Relaxed structures from a DFT study of an adatom of Pt on free-standing monolayer 2H-MoSe2

They can include metastable forms and reference structures, such as a clean host or a free molecule. Learned potentials proposed many of the starting structures, and made any amorphous part.

A slab (Mo36PtSe72, charge +2, net moment 2 μB), relaxed in r2SCAN+rVV10:
109
Lattice="19.822 0 0 -9.911 17.1663 0 0 0 19" pbc="T T F"
Se 6.601 1.909 7.213
Se 9.91 1.908 7.196
Se 13.219 1.91 7.212
Se 16.52 1.905 7.245
Se -1.65 4.747 7.241
Se 1.65 4.746 7.242
Se 4.954 4.761 7.213
Se 8.259 4.768 7.193
Se 11.562 4.768 7.191
Se 14.865 4.762 7.211
Se -3.302 7.625 7.197
Se 0 7.618 7.206
Se 3.303 7.625 7.199
Se 6.608 7.628 7.197
Se 9.91 7.628 7.192
Se 13.213 7.629 7.196
Se -4.958 10.492 7.197
Se -1.653 10.489 7.198
Se 1.655 10.489 7.199
Se 4.959 10.493 7.199
Se 8.264 10.493 7.213
Se 11.557 10.493 7.212
Se -6.623 13.363 7.24
Se -3.312 13.356 7.206
Se 0.001 13.353 7.199
Se 3.314 13.357 7.207
Se 6.626 13.363 7.243
Se 9.91 13.354 7.248
Se -4.974 16.22 7.24
Se -1.655 16.213 7.198
Se 1.656 16.213 7.198
Se 4.975 16.221 7.242
Se 0 1.866 7.335
Se 3.3 1.905 7.25
Se -8.295 16.232 7.334
Se 8.296 16.233 7.336
Mo 3.321 0.025 8.935
Mo 6.622 0.002 8.874
Mo 13.199 0.004 8.873
Mo 16.504 0.032 8.935
Mo 1.682 2.86 8.936
Mo 4.962 2.864 8.891
Mo 8.262 2.867 8.859
Mo 11.558 2.867 8.858
Mo 14.86 2.864 8.888
Mo 18.134 2.858 8.933
Mo 0 5.73 8.888
Mo 3.314 5.732 8.875
Mo 6.614 5.721 8.859
Mo 9.911 5.721 8.852
Mo 13.206 5.722 8.858
Mo 16.506 5.733 8.872
Mo -4.953 8.583 8.854
Mo -1.653 8.581 8.859
Mo 1.653 8.58 8.861
Mo 4.954 8.583 8.856
Mo 8.262 8.577 8.859
Mo 11.559 8.576 8.858
Mo -3.306 11.443 8.859
Mo 0.001 11.443 8.856
Mo 3.306 11.444 8.861
Mo 6.604 11.428 8.874
Mo 9.911 11.436 8.89
Mo 13.219 11.429 8.872
Mo -4.947 14.3 8.887
Mo -1.652 14.307 8.86
Mo 1.654 14.307 8.86
Mo 4.949 14.3 8.889
Mo 8.278 14.278 8.936
Mo 11.547 14.275 8.933
Mo 0.001 17.163 8.855
Mo 0 0 9.017
Se 6.631 1.911 10.533
Se 9.91 1.907 10.515
Se 13.19 1.913 10.532
Se -1.677 4.812 10.55
Se 4.972 4.785 10.533
Se 8.266 4.772 10.518
Se 11.556 4.772 10.518
Se 14.848 4.786 10.531
Se -3.309 7.643 10.524
Se -0.001 7.647 10.531
Se 3.309 7.643 10.525
Se 6.608 7.628 10.516
Se 9.911 7.621 10.518
Se 13.214 7.629 10.514
Se -4.946 10.478 10.524
Se -1.65 10.491 10.516
Se 1.651 10.491 10.517
Se 4.946 10.478 10.525
Se 8.253 10.466 10.533
Se 11.571 10.466 10.531
Se -3.287 13.341 10.53
Se 0 13.349 10.516
Se 3.289 13.342 10.531
Se -1.637 16.209 10.524
Se 1.638 16.21 10.525
Se 3.342 1.928 10.59
Se 16.478 1.931 10.591
Se 1.675 4.812 10.552
Se -6.58 13.308 10.551
Se 6.582 13.308 10.552
Se 9.912 13.305 10.59
Se -4.905 16.208 10.552
Se 4.905 16.212 10.551
Se -0.005 2.113 10.676
Se -8.083 16.107 10.672
Se 8.08 16.111 10.678
Pt -0.002 0 11.809

A slab (Mo36PtSe72, charge +2), relaxed in r2SCAN+rVV10:
109
Lattice="19.822 0 0 -9.911 17.1663 0 0 0 19" pbc="T T F"
Se 3.304 1.906 7.244
Se 6.601 1.907 7.211
Se 9.912 1.91 7.195
Se 13.223 1.907 7.212
Se 16.52 1.905 7.247
Se -1.648 4.747 7.243
Se 1.649 4.746 7.242
Se 4.958 4.766 7.211
Se 8.264 4.769 7.193
Se 11.56 4.768 7.194
Se 14.864 4.765 7.212
Se -3.306 7.624 7.201
Se 0 7.621 7.207
Se 3.306 7.625 7.2
Se 6.608 7.629 7.197
Se 9.911 7.636 7.196
Se 13.215 7.628 7.198
Se -4.959 10.494 7.2
Se -1.65 10.486 7.198
Se 1.651 10.485 7.198
Se 4.959 10.494 7.2
Se 8.268 10.495 7.215
Se 11.555 10.494 7.215
Se -6.617 13.358 7.233
Se -3.315 13.352 7.205
Se 0 13.353 7.196
Se 3.315 13.352 7.206
Se 6.617 13.357 7.233
Se -4.974 16.22 7.236
Se -1.652 16.209 7.194
Se 1.653 16.208 7.195
Se 4.972 16.219 7.236
Se 0 1.873 7.335
Se 9.911 13.363 7.258
Se -8.3 16.231 7.337
Se 8.301 16.231 7.337
Mo 3.319 0.022 8.928
Mo 9.911 -0.001 8.853
Mo 16.502 0.017 8.928
Mo 1.693 2.854 8.933
Mo 4.962 2.87 8.887
Mo 8.26 2.864 8.857
Mo 11.563 2.863 8.858
Mo 14.862 2.869 8.889
Mo 18.131 2.856 8.934
Mo 0.001 5.735 8.889
Mo 3.313 5.73 8.873
Mo 6.619 5.721 8.859
Mo 9.912 5.728 8.854
Mo 13.204 5.722 8.861
Mo 16.51 5.729 8.874
Mo -4.956 8.586 8.858
Mo -1.656 8.58 8.862
Mo 1.656 8.579 8.861
Mo 4.957 8.587 8.857
Mo 8.258 8.577 8.862
Mo 11.565 8.577 8.862
Mo -3.3 11.439 8.86
Mo 0.001 11.445 8.856
Mo 3.3 11.439 8.86
Mo 6.605 11.431 8.874
Mo 9.912 11.44 8.892
Mo 13.217 11.432 8.874
Mo -4.95 14.301 8.885
Mo -1.655 14.303 8.857
Mo 1.654 14.302 8.858
Mo 4.951 14.301 8.886
Mo 8.25 14.274 8.931
Mo 11.571 14.274 8.933
Mo -3.284 17.164 8.87
Mo 3.284 17.164 8.871
Mo 0.002 0.022 9.025
Se 6.628 1.908 10.529
Se 9.911 1.908 10.513
Se 13.195 1.907 10.53
Se 1.676 4.81 10.549
Se 4.974 4.787 10.532
Se 8.269 4.769 10.518
Se 11.554 4.769 10.519
Se 14.848 4.787 10.533
Se -3.312 7.641 10.525
Se 0 7.649 10.533
Se 3.312 7.641 10.525
Se 6.607 7.627 10.519
Se 9.911 7.627 10.52
Se 13.216 7.628 10.52
Se -4.946 10.482 10.525
Se -1.647 10.489 10.518
Se 1.647 10.489 10.518
Se 4.946 10.482 10.525
Se 8.255 10.47 10.535
Se 11.568 10.47 10.535
Se -3.29 13.34 10.527
Se 3.29 13.34 10.528
Se 0 13.351 10.516
Se -4.906 16.21 10.548
Se -1.635 16.206 10.522
Se 1.634 16.206 10.523
Se 4.905 16.209 10.55
Se 3.347 1.923 10.587
Se 16.477 1.921 10.586
Se -1.674 4.81 10.55
Se -6.572 13.308 10.557
Se 6.574 13.307 10.557
Se 9.911 13.319 10.581
Se 0.002 2.121 10.684
Se -8.086 16.116 10.669
Se 8.089 16.115 10.666
Pt 0 0.026 11.807

A slab (Mo36PtSe72), relaxed in r2SCAN+rVV10:
109
Lattice="19.822 0 0 -9.911 17.1663 0 0 0 19" pbc="T T F"
Se 6.599 1.909 7.224
Se 9.911 1.909 7.208
Se 13.223 1.909 7.223
Se -1.65 4.754 7.241
Se 1.65 4.754 7.241
Se 4.953 4.759 7.224
Se 8.258 4.767 7.209
Se 11.564 4.767 7.209
Se 14.869 4.76 7.224
Se -3.303 7.626 7.208
Se 0 7.62 7.215
Se 3.304 7.626 7.208
Se 6.61 7.628 7.209
Se 9.911 7.63 7.21
Se 13.213 7.628 7.209
Se -4.958 10.491 7.208
Se -1.653 10.489 7.203
Se 1.653 10.489 7.203
Se 4.958 10.491 7.208
Se 8.265 10.496 7.224
Se 11.557 10.497 7.224
Se -6.618 13.359 7.241
Se -3.311 13.356 7.215
Se 0 13.352 7.203
Se 3.312 13.356 7.215
Se 6.619 13.359 7.241
Se -4.968 16.217 7.241
Se -1.654 16.213 7.208
Se 1.655 16.213 7.208
Se 4.968 16.217 7.24
Se 3.294 1.901 7.265
Se 16.529 1.901 7.264
Se 9.911 13.363 7.265
Se 0 1.865 7.351
Se -8.294 16.233 7.35
Se 8.295 16.233 7.35
Mo 3.335 0.009 8.936
Mo 6.619 -0.001 8.878
Mo 9.911 -0.001 8.863
Mo 13.203 -0.001 8.878
Mo 16.488 0.009 8.935
Mo 1.676 2.883 8.936
Mo 4.961 2.863 8.898
Mo 8.262 2.862 8.869
Mo 11.561 2.862 8.869
Mo 14.862 2.863 8.898
Mo 18.147 2.883 8.936
Mo -3.308 5.732 8.878
Mo 0 5.728 8.891
Mo 3.309 5.732 8.878
Mo 6.61 5.723 8.87
Mo 9.911 5.721 8.865
Mo 13.212 5.723 8.869
Mo -4.955 8.583 8.864
Mo -1.652 8.585 8.864
Mo 1.653 8.585 8.864
Mo 4.956 8.583 8.864
Mo 8.26 8.58 8.87
Mo 11.563 8.58 8.87
Mo -6.601 11.434 8.879
Mo -3.301 11.442 8.864
Mo 0 11.444 8.859
Mo 3.302 11.442 8.864
Mo 6.601 11.434 8.878
Mo 9.911 11.438 8.898
Mo -4.949 14.301 8.891
Mo -1.649 14.304 8.864
Mo 1.649 14.304 8.864
Mo 4.95 14.301 8.891
Mo 8.252 14.273 8.936
Mo 11.571 14.273 8.936
Mo 0 -0.001 9.043
Se 6.625 1.908 10.538
Se 9.911 1.906 10.524
Se 13.197 1.908 10.537
Se 4.966 4.782 10.538
Se 8.263 4.77 10.525
Se 11.56 4.77 10.525
Se 14.857 4.782 10.537
Se -3.306 7.643 10.526
Se 0 7.647 10.53
Se 3.307 7.643 10.526
Se 6.607 7.63 10.524
Se 9.911 7.625 10.525
Se 13.216 7.629 10.524
Se -4.944 10.48 10.526
Se -1.648 10.492 10.52
Se 1.649 10.492 10.52
Se 4.945 10.481 10.526
Se 8.252 10.474 10.538
Se 11.571 10.474 10.538
Se -3.288 13.342 10.53
Se 0 13.347 10.52
Se 3.288 13.342 10.53
Se -1.638 16.207 10.526
Se 1.639 16.208 10.526
Se 3.329 1.921 10.583
Se 16.493 1.921 10.583
Se -1.67 4.816 10.559
Se 1.671 4.816 10.559
Se -6.574 13.31 10.559
Se 6.575 13.311 10.559
Se 9.911 13.322 10.583
Se -4.903 16.204 10.559
Se 4.904 16.204 10.559
Se 0 2.11 10.679
Se -8.082 16.111 10.679
Se 8.083 16.111 10.679
Pt 0 -0.001 11.797

A slab (Mo36PtSe72, charge +1, net moment 1 μB), relaxed in r2SCAN+rVV10:
109
Lattice="19.822 0 0 -9.911 17.1663 0 0 0 19" pbc="T T F"
Se 3.304 1.905 7.245
Se 6.605 1.909 7.214
Se 9.913 1.909 7.2
Se 13.224 1.909 7.218
Se -1.65 4.745 7.244
Se 1.651 4.746 7.241
Se 4.959 4.764 7.212
Se 8.265 4.771 7.196
Se 11.566 4.768 7.199
Se 14.868 4.761 7.217
Se -3.305 7.623 7.205
Se -0.002 7.617 7.209
Se 3.304 7.627 7.199
Se 6.612 7.63 7.199
Se 9.913 7.634 7.201
Se 13.214 7.63 7.203
Se -4.961 10.493 7.207
Se -1.655 10.489 7.202
Se 1.651 10.487 7.199
Se 4.958 10.493 7.201
Se 8.267 10.499 7.22
Se 11.557 10.496 7.221
Se -6.624 13.363 7.247
Se -3.316 13.355 7.213
Se -0.003 13.352 7.201
Se 3.312 13.356 7.211
Se 6.617 13.358 7.237
Se -4.974 16.22 7.245
Se -1.654 16.212 7.202
Se 1.655 16.211 7.201
Se 4.967 16.217 7.237
Se -0.001 1.865 7.341
Se 16.526 1.902 7.258
Se 9.911 13.362 7.264
Se -8.295 16.23 7.344
Se 8.296 16.232 7.34
Mo 3.322 0.033 8.933
Mo 6.624 0.003 8.874
Mo 9.913 -0.001 8.857
Mo 13.2 -0.001 8.874
Mo 16.488 0.012 8.931
Mo 1.692 2.857 8.931
Mo 4.964 2.866 8.888
Mo 8.264 2.867 8.859
Mo 11.562 2.863 8.862
Mo 14.863 2.866 8.894
Mo 18.144 2.863 8.941
Mo 0.001 5.727 8.888
Mo 3.316 5.732 8.87
Mo 6.616 5.723 8.858
Mo 9.915 5.724 8.857
Mo 13.21 5.723 8.864
Mo 16.51 5.728 8.877
Mo -4.955 8.583 8.862
Mo -1.654 8.582 8.862
Mo 1.652 8.58 8.859
Mo 4.957 8.584 8.856
Mo 8.261 8.58 8.863
Mo 11.563 8.579 8.866
Mo -3.305 11.441 8.865
Mo 0 11.443 8.857
Mo 3.301 11.44 8.86
Mo 6.6 11.432 8.876
Mo 9.914 11.438 8.898
Mo 13.217 11.433 8.881
Mo -4.951 14.301 8.893
Mo -1.654 14.305 8.863
Mo 1.649 14.304 8.861
Mo 4.951 14.302 8.888
Mo 8.25 14.274 8.933
Mo 11.558 14.281 8.944
Mo 0.006 0.003 9.026
Se 6.632 1.913 10.53
Se 9.912 1.908 10.516
Se 13.195 1.909 10.533
Se 1.68 4.81 10.548
Se 4.974 4.787 10.529
Se 8.268 4.773 10.517
Se 11.558 4.77 10.52
Se 14.852 4.784 10.536
Se -3.308 7.64 10.526
Se 0.001 7.645 10.529
Se 3.31 7.642 10.521
Se 6.608 7.628 10.516
Se 9.91 7.624 10.521
Se 13.216 7.628 10.521
Se -4.946 10.479 10.528
Se -1.648 10.49 10.518
Se 1.649 10.488 10.516
Se 4.943 10.478 10.523
Se 8.251 10.472 10.535
Se 11.569 10.469 10.54
Se -3.289 13.342 10.533
Se -0.002 13.348 10.517
Se 3.287 13.341 10.526
Se -1.636 16.21 10.524
Se 1.637 16.207 10.524
Se 3.346 1.931 10.589
Se 16.483 1.918 10.586
Se -1.672 4.812 10.555
Se -6.577 13.31 10.561
Se 6.573 13.308 10.558
Se 9.903 13.318 10.588
Se -4.905 16.215 10.552
Se 4.903 16.205 10.556
Se 0.012 2.117 10.686
Se -8.07 16.118 10.687
Se 8.088 16.116 10.66
Pt 0.018 0.012 11.804

A slab (Mo36PtSe72, charge +1, net moment 1 μB), relaxed in r2SCAN+rVV10:
109
Lattice="19.822 0 0 -9.911 17.1663 0 0 0 19" pbc="T T F"
Se 0.022 1.904 6.999
Se 3.302 1.918 7.002
Se 6.607 1.911 6.992
Se 9.913 1.911 6.993
Se 13.218 1.918 7.004
Se 16.496 1.903 7
Se -1.652 4.785 6.952
Se 1.663 4.763 6.983
Se 4.958 4.764 6.987
Se 8.26 4.765 6.985
Se 11.562 4.764 6.989
Se 14.856 4.763 6.985
Se -3.308 7.632 6.966
Se 0.004 7.632 6.965
Se 3.307 7.624 6.972
Se 6.609 7.621 6.972
Se 9.911 7.621 6.973
Se 13.212 7.624 6.973
Se -4.955 10.491 6.966
Se -1.651 10.495 6.964
Se 1.652 10.491 6.966
Se 4.954 10.484 6.965
Se 8.26 10.48 6.963
Se 11.565 10.483 6.965
Se 6.603 13.342 6.967
Se 9.916 13.341 6.966
Se -6.604 13.351 6.971
Se -3.303 13.359 6.974
Se 0.001 13.359 6.974
Se 3.301 13.352 6.972
Se -8.255 16.209 6.985
Se -4.96 16.222 6.989
Se -1.651 16.221 6.987
Se 1.658 16.223 6.991
Se 4.952 16.21 6.987
Se 8.259 16.195 6.962
Mo 6.607 0.004 8.648
Mo 9.913 0.004 8.649
Mo -1.652 2.885 8.597
Mo 8.26 2.863 8.649
Mo -3.303 5.727 8.627
Mo 0 5.727 8.626
Mo 3.308 5.727 8.643
Mo 6.609 5.722 8.641
Mo 9.91 5.722 8.642
Mo 13.212 5.727 8.645
Mo -4.957 8.585 8.626
Mo -1.651 8.586 8.621
Mo 1.654 8.584 8.626
Mo 4.957 8.581 8.627
Mo 8.26 8.579 8.627
Mo 11.562 8.581 8.628
Mo -3.304 11.445 8.625
Mo 0.001 11.445 8.625
Mo 3.304 11.441 8.625
Mo 6.607 11.434 8.622
Mo 9.912 11.434 8.622
Mo 13.215 11.441 8.625
Mo -4.957 14.305 8.635
Mo -1.651 14.307 8.636
Mo 1.655 14.306 8.636
Mo 4.955 14.296 8.634
Mo 8.259 14.286 8.625
Mo 11.565 14.295 8.632
Mo 6.627 17.133 8.644
Mo 9.893 17.132 8.642
Mo 3.297 0.003 8.653
Mo 13.223 0.003 8.655
Mo 1.665 2.883 8.67
Mo 4.96 2.863 8.655
Mo 11.559 2.863 8.657
Mo 14.855 2.883 8.671
Se -0.036 1.874 10.278
Se 3.318 1.909 10.314
Se 6.613 1.907 10.31
Se 9.905 1.907 10.311
Se 13.202 1.909 10.316
Se 16.556 1.872 10.283
Se -1.651 4.783 10.276
Se 1.653 4.799 10.304
Se 4.961 4.778 10.305
Se 8.259 4.774 10.303
Se 11.558 4.778 10.307
Se 14.866 4.799 10.306
Se -3.302 7.638 10.282
Se -0.001 7.638 10.282
Se 3.306 7.642 10.29
Se 6.609 7.634 10.29
Se 9.91 7.635 10.291
Se 13.213 7.642 10.291
Se -4.954 10.491 10.283
Se -1.651 10.491 10.281
Se 1.651 10.491 10.283
Se 4.956 10.487 10.283
Se 8.26 10.485 10.282
Se 11.563 10.487 10.283
Se -6.606 13.341 10.289
Se -3.304 13.348 10.289
Se 0.001 13.348 10.29
Se 3.303 13.341 10.29
Se 6.607 13.331 10.284
Se 9.913 13.331 10.284
Se -8.261 16.19 10.299
Se -4.956 16.207 10.302
Se -1.652 16.208 10.302
Se 1.653 16.207 10.304
Se 4.959 16.19 10.301
Se 8.261 16.167 10.299
Pt 18.175 1.923 12.048

A slab (Mo36PtSe72, charge +1, net moment 1 μB), relaxed in HSE06:
109
Lattice="19.6876 0 0 -9.8438 17.05 0 0 0 19" pbc="T T F"
Se 3.286 1.897 7.212
Se 6.564 1.9 7.185
Se 9.849 1.898 7.171
Se 13.135 1.899 7.19
Se 16.418 1.894 7.231
Se -1.639 4.706 7.229
Se 1.642 4.711 7.222
Se 4.927 4.735 7.186
Se 8.211 4.741 7.17
Se 11.49 4.739 7.174
Se 14.77 4.73 7.196
Se -3.281 7.57 7.188
Se -0.003 7.558 7.194
Se 3.28 7.573 7.176
Se 6.568 7.581 7.173
Se 9.849 7.583 7.175
Se 13.126 7.579 7.182
Se -4.928 10.423 7.187
Se -1.647 10.415 7.182
Se 1.637 10.413 7.176
Se 4.923 10.42 7.174
Se 8.212 10.427 7.191
Se 11.481 10.427 7.197
Se -6.587 13.276 7.227
Se -3.299 13.267 7.193
Se -0.006 13.259 7.175
Se 3.287 13.263 7.181
Se 6.573 13.266 7.205
Se 9.849 13.273 7.235
Se -4.941 16.115 7.219
Se -1.644 16.103 7.174
Se 1.641 16.103 7.172
Se 4.931 16.108 7.204
Se 0.002 1.851 7.317
Se -8.24 16.126 7.317
Se 8.24 16.124 7.309
Mo 6.579 0.008 8.839
Mo 9.844 0.001 8.822
Mo 13.112 -0.001 8.836
Mo 8.212 2.849 8.824
Mo 11.484 2.846 8.827
Mo 3.297 5.692 8.84
Mo 6.573 5.687 8.825
Mo 9.848 5.686 8.824
Mo 13.123 5.685 8.834
Mo -4.922 8.525 8.835
Mo -1.642 8.521 8.837
Mo 1.641 8.521 8.831
Mo 4.923 8.524 8.823
Mo 8.207 8.523 8.829
Mo 11.485 8.523 8.835
Mo -3.284 11.366 8.837
Mo -0.002 11.364 8.826
Mo 3.279 11.362 8.825
Mo 6.556 11.356 8.838
Mo -1.643 14.21 8.83
Mo 1.636 14.208 8.824
Mo 4.918 14.206 8.848
Mo 3.299 0.047 8.899
Mo 16.373 0.015 8.891
Mo 1.691 2.829 8.901
Mo 4.934 2.848 8.853
Mo 14.762 2.845 8.861
Mo 18.025 2.832 8.917
Mo 0.002 5.677 8.865
Mo 16.399 5.687 8.852
Mo 9.845 11.362 8.863
Mo 13.126 11.359 8.852
Mo -4.925 14.212 8.863
Mo 8.196 14.174 8.893
Mo 11.472 14.194 8.917
Mo 0.006 0.005 8.994
Se 6.592 1.904 10.488
Se 9.846 1.896 10.474
Se 13.103 1.894 10.49
Se 16.365 1.901 10.547
Se 8.213 4.741 10.476
Se 11.48 4.738 10.48
Se 14.75 4.749 10.5
Se -1.661 4.772 10.523
Se 1.676 4.773 10.512
Se 4.946 4.756 10.489
Se -3.286 7.588 10.493
Se 0.003 7.589 10.494
Se 3.29 7.59 10.483
Se 6.565 7.579 10.476
Se 9.844 7.573 10.48
Se 13.124 7.577 10.485
Se -4.914 10.41 10.492
Se -1.638 10.42 10.483
Se 1.638 10.419 10.477
Se 4.911 10.409 10.48
Se 8.193 10.401 10.492
Se 11.489 10.4 10.501
Se -6.538 13.225 10.523
Se 6.527 13.22 10.511
Se 9.831 13.224 10.547
Se -3.269 13.257 10.493
Se -0.001 13.259 10.476
Se 3.265 13.252 10.481
Se -4.871 16.113 10.511
Se -1.625 16.103 10.482
Se 1.626 16.099 10.479
Se 4.868 16.094 10.509
Se 3.336 1.924 10.552
Se -8.016 16.031 10.645
Se 8.036 16.011 10.59
Se 0.028 2.092 10.652
Pt 0.018 0.011 11.83

A slab (Mo36PtSe72, charge +2), relaxed in HSE06:
109
Lattice="19.6876 0 0 -9.8438 17.05 0 0 0 19" pbc="T T F"
Se 3.289 1.898 7.213
Se 6.564 1.897 7.193
Se 9.848 1.897 7.178
Se 13.136 1.897 7.196
Se 16.411 1.893 7.232
Se -1.637 4.711 7.234
Se 1.64 4.71 7.232
Se 4.929 4.736 7.192
Se 8.214 4.741 7.173
Se 11.489 4.736 7.177
Se 14.766 4.733 7.197
Se -3.282 7.571 7.189
Se -0.003 7.567 7.193
Se 3.283 7.576 7.181
Se 6.567 7.579 7.179
Se 9.847 7.584 7.178
Se 13.128 7.579 7.184
Se -4.928 10.424 7.189
Se -1.642 10.416 7.187
Se 1.639 10.413 7.182
Se 4.923 10.423 7.179
Se 8.213 10.427 7.196
Se 11.481 10.423 7.198
Se -6.578 13.273 7.227
Se -3.293 13.262 7.192
Se -0.004 13.262 7.182
Se 3.292 13.265 7.188
Se 6.573 13.265 7.21
Se 9.846 13.27 7.239
Se -4.944 16.114 7.229
Se -1.64 16.102 7.179
Se 1.644 16.099 7.177
Se 4.935 16.109 7.214
Se -0.002 1.855 7.319
Se -8.245 16.122 7.322
Se 8.249 16.127 7.318
Mo 6.584 0.004 8.847
Mo 11.485 2.845 8.833
Mo 8.209 2.852 8.831
Mo 3.298 5.695 8.848
Mo 6.577 5.683 8.832
Mo 9.851 5.689 8.829
Mo 13.119 5.685 8.838
Mo -4.919 8.527 8.838
Mo -1.643 8.521 8.842
Mo 1.642 8.518 8.839
Mo 4.924 8.529 8.831
Mo 8.206 8.523 8.835
Mo 11.486 8.52 8.839
Mo -3.282 11.364 8.841
Mo 0.002 11.367 8.834
Mo 3.279 11.363 8.834
Mo 6.557 11.355 8.846
Mo -1.645 14.21 8.837
Mo 1.64 14.207 8.833
Mo 0.005 17.048 8.829
Mo 3.265 17.048 8.845
Mo 3.286 0.047 8.906
Mo 16.383 0.016 8.899
Mo 1.694 2.815 8.908
Mo 4.929 2.848 8.86
Mo 18.014 2.83 8.92
Mo 14.765 2.851 8.866
Mo 0.002 5.695 8.87
Mo 16.396 5.688 8.856
Mo 9.85 11.361 8.867
Mo 13.124 11.357 8.856
Mo -4.914 14.203 8.867
Mo 4.922 14.206 8.858
Mo 8.195 14.176 8.9
Mo 11.478 14.186 8.918
Mo 0.01 0.021 9.005
Se 6.592 1.901 10.496
Se 9.846 1.896 10.481
Se 13.106 1.895 10.498
Se 8.218 4.743 10.486
Se 11.48 4.737 10.488
Se -1.661 4.777 10.525
Se 1.673 4.77 10.514
Se 4.946 4.757 10.498
Se 14.746 4.753 10.507
Se -3.287 7.588 10.499
Se 0.002 7.597 10.507
Se 3.293 7.592 10.493
Se 6.566 7.578 10.483
Se 9.844 7.575 10.488
Se 13.126 7.578 10.49
Se -4.915 10.411 10.499
Se -1.635 10.421 10.49
Se 1.64 10.417 10.487
Se 4.912 10.411 10.492
Se 8.197 10.402 10.5
Se 11.489 10.396 10.507
Se -6.532 13.221 10.529
Se 6.531 13.22 10.522
Se -3.265 13.252 10.503
Se -0.001 13.261 10.485
Se 3.269 13.252 10.492
Se -4.874 16.11 10.514
Se -1.622 16.102 10.493
Se 1.627 16.096 10.491
Se 4.873 16.097 10.517
Se 3.335 1.92 10.566
Se 16.361 1.903 10.557
Se 9.833 13.223 10.551
Se -8.021 16.016 10.645
Se 8.048 16.014 10.608
Se 0.015 2.099 10.652
Pt 0.025 0.028 11.827

A slab (Mo36PtSe72, charge -1, net moment 1 μB), relaxed in r2SCAN+rVV10:
109
Lattice="19.822 0 0 -9.911 17.1663 0 0 0 19" pbc="T T F"
Se 3.295 1.901 7.191
Se 6.601 1.906 7.161
Se 9.912 1.906 7.152
Se 13.222 1.906 7.161
Se 16.528 1.902 7.19
Se -1.649 4.757 7.173
Se 1.649 4.758 7.173
Se 4.952 4.762 7.161
Se 8.258 4.767 7.152
Se 11.565 4.767 7.152
Se 14.871 4.763 7.161
Se -3.302 7.628 7.153
Se 0 7.624 7.158
Se 3.302 7.628 7.153
Se 6.607 7.629 7.152
Se 9.911 7.631 7.152
Se 13.215 7.63 7.151
Se -4.955 10.492 7.153
Se -1.651 10.491 7.151
Se 1.651 10.49 7.151
Se 4.955 10.492 7.153
Se 8.262 10.496 7.16
Se 11.56 10.496 7.16
Se -6.615 13.359 7.173
Se -3.308 13.354 7.158
Se 0.001 13.351 7.151
Se 3.308 13.354 7.158
Se 6.615 13.359 7.173
Se 9.911 13.362 7.191
Se -4.966 16.215 7.173
Se -1.653 16.211 7.153
Se 1.654 16.211 7.153
Se 4.967 16.215 7.174
Se 0 1.87 7.26
Se -8.291 16.23 7.259
Se 8.291 16.231 7.259
Mo 4.961 2.863 8.827
Mo 8.261 2.86 8.81
Mo 11.562 2.861 8.81
Mo 14.862 2.863 8.827
Mo -3.305 5.73 8.817
Mo 0 5.728 8.827
Mo 3.305 5.73 8.817
Mo 6.608 5.723 8.81
Mo 9.911 5.721 8.807
Mo 13.214 5.723 8.81
Mo -4.954 8.584 8.808
Mo -1.651 8.586 8.81
Mo 1.651 8.586 8.81
Mo 4.954 8.583 8.808
Mo 8.258 8.581 8.81
Mo 11.564 8.582 8.81
Mo -6.601 11.438 8.816
Mo -3.301 11.443 8.81
Mo 0 11.444 8.808
Mo 3.3 11.443 8.81
Mo 6.602 11.438 8.817
Mo 9.911 11.438 8.826
Mo -4.95 14.302 8.827
Mo -1.649 14.303 8.81
Mo 1.65 14.303 8.81
Mo 4.95 14.301 8.827
Mo -3.296 17.164 8.817
Mo 0.001 17.164 8.808
Mo 3.296 17.164 8.817
Mo 3.326 0.004 8.856
Mo 16.497 0.005 8.856
Mo 1.668 2.878 8.855
Mo 18.155 2.878 8.856
Mo 8.251 14.283 8.855
Mo 11.57 14.283 8.856
Mo 0 -0.001 8.951
Se 3.322 1.917 10.51
Se 6.617 1.908 10.474
Se 9.912 1.906 10.466
Se 13.206 1.908 10.474
Se 16.5 1.917 10.511
Se -1.662 4.801 10.493
Se 1.662 4.8 10.493
Se 4.961 4.776 10.474
Se 8.261 4.769 10.465
Se 11.562 4.769 10.465
Se 14.862 4.776 10.474
Se -3.305 7.638 10.469
Se 0 7.641 10.472
Se 3.305 7.638 10.469
Se 6.606 7.63 10.466
Se 9.911 7.627 10.464
Se 13.216 7.63 10.465
Se -4.949 10.485 10.468
Se -1.649 10.492 10.466
Se 1.649 10.491 10.467
Se 4.948 10.485 10.468
Se 8.255 10.481 10.474
Se 11.567 10.481 10.474
Se -6.584 13.326 10.493
Se -3.293 13.345 10.472
Se 0.001 13.348 10.467
Se 3.294 13.345 10.472
Se 6.584 13.326 10.493
Se 9.911 13.33 10.51
Se -4.922 16.205 10.493
Se -1.643 16.209 10.469
Se 1.645 16.209 10.469
Se 4.923 16.205 10.492
Se 0 2.054 10.611
Se -8.133 16.139 10.611
Se 8.133 16.139 10.611
Pt 0 0 11.849
